Relaxed structures: Fm-3m Ag(111) on F-43m SiC(110)

13 cells of Ag(111) on 7 of SiC(110), with [2-31] along [1-11]; the film is strained by +1.4% and −1.5% in the plane and +0.3% along its normal. The learned potential PET-MAD placed the film on the substrate, for up to three pairs of terminations. DFT then relaxed up to 6 Å on each side of the interface, with the rest of the substrate held and the rest of the film rigid, and the same atoms of each slab alone.

The interface (Ag65C84Si84), relaxed in r2SCAN+rVV10:
233
Lattice="-6.1523 4.3503 0 -9.2285 -8.7007 0 0 0 43.2" pbc="T T F"
C -9.231 -7.572 7.382
C -12.307 -3.221 7.382
C -9.231 -3.221 7.382
C -6.155 -3.221 7.382
C -9.231 1.129 7.382
C -6.155 1.129 7.382
C -3.079 1.129 7.382
Si -10.77 -6.748 7.619
Si -7.694 -6.748 7.619
Si -10.77 -2.398 7.619
Si -7.694 -2.398 7.619
Si -4.618 -2.398 7.619
Si -7.694 1.952 7.619
Si -4.618 1.952 7.619
Si -9.23 -8.698 8.851
C -13.845 -5.41 8.888
C -10.768 -5.41 8.888
C -7.692 -5.41 8.888
Si -12.306 -4.348 8.851
Si -9.23 -4.348 8.851
Si -6.153 -4.348 8.851
C -10.768 -1.059 8.888
C -7.692 -1.059 8.888
C -4.616 -1.059 8.888
C -1.54 -1.059 8.888
Si -9.23 0.003 8.851
Si -6.154 0.003 8.851
Si -3.077 0.003 8.851
C -9.23 -7.616 10.433
C -12.306 -3.266 10.433
C -9.23 -3.266 10.433
C -6.154 -3.266 10.433
C -9.23 1.084 10.433
C -6.154 1.084 10.433
C -3.078 1.084 10.433
Si -10.768 -6.528 10.459
Si -7.692 -6.528 10.459
Si -10.768 -2.178 10.459
Si -7.692 -2.178 10.459
Si -4.616 -2.178 10.459
Si -7.692 2.173 10.459
Si -4.616 2.173 10.459
Si -9.229 -8.698 11.973
C -13.844 -5.434 11.977
C -10.768 -5.434 11.977
C -7.692 -5.434 11.977
Si -12.306 -4.348 11.973
Si -9.229 -4.348 11.973
Si -6.153 -4.348 11.973
C -10.768 -1.084 11.977
C -7.692 -1.084 11.977
C -4.616 -1.084 11.977
C -1.54 -1.084 11.977
Si -9.229 0.002 11.973
Si -6.153 0.002 11.973
Si -3.077 0.002 11.973
C -9.229 -7.613 13.512
Si -10.767 -6.526 13.512
Si -7.69 -6.526 13.512
C -12.305 -3.263 13.512
C -9.229 -3.263 13.512
C -6.152 -3.263 13.512
Si -10.767 -2.175 13.512
Si -7.69 -2.175 13.512
Si -4.614 -2.175 13.512
C -9.229 1.088 13.512
C -6.152 1.088 13.512
C -3.076 1.088 13.512
Si -7.69 2.175 13.512
Si -4.614 2.175 13.512
C -10.767 -5.438 15.05
C -7.69 -5.438 15.05
Si -12.305 -4.35 15.05
Si -9.229 -4.35 15.05
Si -6.152 -4.35 15.05
C -10.767 -1.088 15.05
C -7.69 -1.088 15.05
C -4.614 -1.088 15.05
C -1.538 -1.088 15.05
Si -9.229 0 15.05
Si -6.152 0 15.05
Si -3.076 0 15.05
Si 0 0 15.05
C -4.614 3.263 15.05
C -9.229 -7.613 16.588
Si -10.767 -6.526 16.588
Si -7.69 -6.526 16.588
C -12.305 -3.263 16.588
C -9.229 -3.263 16.588
C -6.152 -3.263 16.588
Si -10.767 -2.175 16.588
Si -7.69 -2.175 16.588
Si -4.614 -2.175 16.588
C -9.229 1.088 16.588
C -6.152 1.088 16.588
C -3.076 1.088 16.588
Si -7.69 2.175 16.588
Si -4.614 2.175 16.588
C -10.767 -5.438 18.126
C -7.69 -5.438 18.126
Si -12.305 -4.35 18.126
Si -9.229 -4.35 18.126
Si -6.152 -4.35 18.126
C -10.767 -1.088 18.126
C -7.69 -1.088 18.126
C -4.614 -1.088 18.126
C -1.538 -1.088 18.126
Si -9.229 0 18.126
Si -6.152 0 18.126
Si -3.076 0 18.126
Si 0 0 18.126
C -4.614 3.263 18.126
C -9.233 -7.612 19.666
Si -10.771 -6.525 19.666
Si -7.695 -6.524 19.668
C -12.309 -3.26 19.665
C -9.232 -3.26 19.665
C -6.155 -3.263 19.668
Si -10.771 -2.175 19.666
Si -7.694 -2.176 19.665
Si -4.617 -2.177 19.666
C -9.231 1.087 19.668
C -6.155 1.086 19.667
C -3.08 1.087 19.666
Si -7.693 2.174 19.666
Si -4.618 2.175 19.666
C -10.775 -5.437 21.201
C -7.698 -5.436 21.205
Si -12.313 -4.355 21.2
Si -9.236 -4.355 21.2
Si -6.158 -4.357 21.203
C -10.772 -1.089 21.206
C -7.695 -1.093 21.206
C -4.62 -1.096 21.207
C -1.545 -1.095 21.204
Si -9.233 -0.01 21.202
Si -6.157 -0.011 21.201
Si -3.083 -0.011 21.2
Si -0.007 -0.008 21.201
C -4.622 3.26 21.201
C -9.242 -7.586 22.728
C -6.155 -3.255 22.748
C -12.317 -3.232 22.729
C -9.235 -3.239 22.733
C -9.235 1.09 22.75
C -6.162 1.097 22.739
C -3.088 1.106 22.73
Si -10.781 -6.532 22.754
Si -7.707 -6.528 22.759
Si -10.779 -2.181 22.756
Si -7.696 -2.185 22.756
Si -4.619 -2.188 22.76
Si -7.697 2.16 22.757
Si -4.625 2.163 22.752
C -13.857 -5.383 24.174
C -10.789 -5.385 24.183
C -7.712 -5.407 24.223
Si -12.325 -4.412 24.19
Si -9.257 -4.414 24.198
Si -6.177 -4.435 24.204
C -7.689 -1.074 24.247
C -4.614 -1.052 24.221
C -1.544 -1.039 24.192
Si -9.243 -0.096 24.192
Si -6.16 -0.084 24.185
Si -3.082 -0.074 24.18
Si -6.163 4.283 24.184
C -10.773 -1.084 24.258
Ag -9.79 -2.534 26.1
Ag -6.936 -2.251 26.144
Ag -12.6 -2.821 26.25
Ag -4.072 -1.892 26.278
Ag -9.245 -7.484 26.399
Ag -7.371 2.81 26.37
Ag -4.525 3.158 26.423
Ag -10.898 -5.185 26.458
Ag -8.021 -4.826 26.49
Ag -5.126 -4.46 26.512
Ag -8.423 0.236 26.525
Ag -5.611 0.572 26.53
Ag -2.812 0.899 26.491
Ag -12.416 -4.486 28.73
Ag -9.563 -4.141 28.723
Ag -6.707 -3.806 28.739
Ag -11.218 -1.844 28.725
Ag -8.396 -1.519 28.714
Ag -5.568 -1.179 28.735
Ag -6.038 3.864 28.747
Ag -10.714 -6.822 28.795
Ag -7.888 -6.508 28.762
Ag -3.851 -3.471 28.774
Ag -2.731 -0.833 28.75
Ag -7.157 1.216 28.803
Ag -4.317 1.552 28.812
Ag -12.27 -6.152 31.102
Ag -9.43 -5.818 31.102
Ag -6.591 -5.483 31.102
Ag -13.926 -3.81 31.102
Ag -11.087 -3.475 31.102
Ag -8.247 -3.14 31.102
Ag -5.407 -2.806 31.102
Ag -9.903 -0.798 31.102
Ag -7.064 -0.463 31.102
Ag -4.224 -0.129 31.102
Ag -1.385 0.206 31.102
Ag -8.72 1.879 31.102
Ag -5.881 2.214 31.102
Ag -9.302 -7.473 33.447
Ag -13.797 -5.465 33.447
Ag -10.958 -5.131 33.447
Ag -8.118 -4.796 33.447
Ag -5.279 -4.461 33.447
Ag -12.614 -2.788 33.447
Ag -9.775 -2.453 33.447
Ag -6.935 -2.119 33.447
Ag -4.096 -1.784 33.447
Ag -8.592 0.224 33.447
Ag -5.752 0.559 33.447
Ag -2.913 0.893 33.447
Ag -7.409 2.901 33.447
Ag -10.829 -6.787 35.813
Ag -7.989 -6.452 35.813
Ag -12.485 -4.445 35.813
Ag -9.646 -4.11 35.813
Ag -6.806 -3.775 35.813
Ag -3.967 -3.441 35.813
Ag -11.302 -1.767 35.813
Ag -8.463 -1.433 35.813
Ag -5.623 -1.098 35.813
Ag -2.784 -0.764 35.813
Ag -7.279 1.244 35.813
Ag -4.44 1.579 35.813
Ag -6.096 3.921 35.813

The strained slab of Fm-3m Ag(111) alone (Ag65), relaxed in r2SCAN+rVV10:
65
Lattice="-6.1523 4.3503 0 -9.2285 -8.7007 0 0 0 23.04" pbc="T T F"
Ag -9.248 -7.55 6.813
Ag -10.903 -5.208 6.812
Ag -8.064 -4.873 6.811
Ag -5.223 -4.54 6.81
Ag -12.56 -2.865 6.813
Ag -9.718 -2.531 6.811
Ag -6.878 -2.199 6.811
Ag -4.04 -1.862 6.812
Ag -8.535 0.142 6.807
Ag -5.698 0.483 6.81
Ag -2.858 0.816 6.812
Ag -7.354 2.824 6.811
Ag -4.513 3.159 6.809
Ag -10.776 -6.865 9.176
Ag -7.935 -6.529 9.175
Ag -12.432 -4.522 9.175
Ag -9.591 -4.186 9.175
Ag -6.752 -3.854 9.175
Ag -3.911 -3.517 9.172
Ag -11.249 -1.844 9.175
Ag -8.408 -1.51 9.175
Ag -5.569 -1.175 9.173
Ag -2.73 -0.838 9.175
Ag -7.228 1.166 9.174
Ag -4.389 1.506 9.175
Ag -6.041 3.842 9.175
Ag -12.316 -6.17 11.521
Ag -9.477 -5.835 11.521
Ag -6.637 -5.5 11.521
Ag -13.973 -3.827 11.521
Ag -11.133 -3.493 11.521
Ag -8.294 -3.158 11.521
Ag -5.454 -2.823 11.521
Ag -9.95 -0.815 11.521
Ag -7.111 -0.481 11.521
Ag -4.271 -0.146 11.521
Ag -1.431 0.189 11.521
Ag -8.767 1.862 11.521
Ag -5.928 2.196 11.521
Ag -9.348 -7.49 13.867
Ag -11.005 -5.148 13.867
Ag -8.165 -4.813 13.867
Ag -5.326 -4.479 13.867
Ag -12.661 -2.806 13.867
Ag -9.822 -2.471 13.867
Ag -6.982 -2.136 13.867
Ag -4.143 -1.802 13.867
Ag -8.638 0.206 13.867
Ag -5.799 0.541 13.867
Ag -2.959 0.876 13.867
Ag -7.455 2.884 13.867
Ag -4.616 3.218 13.867
Ag -10.875 -6.805 16.233
Ag -8.036 -6.47 16.233
Ag -12.532 -4.462 16.233
Ag -9.692 -4.127 16.233
Ag -6.853 -3.793 16.233
Ag -4.013 -3.458 16.233
Ag -11.349 -1.785 16.233
Ag -8.509 -1.45 16.233
Ag -5.67 -1.116 16.233
Ag -2.83 -0.781 16.233
Ag -7.326 1.227 16.233
Ag -4.487 1.562 16.233
Ag -6.143 3.904 16.233
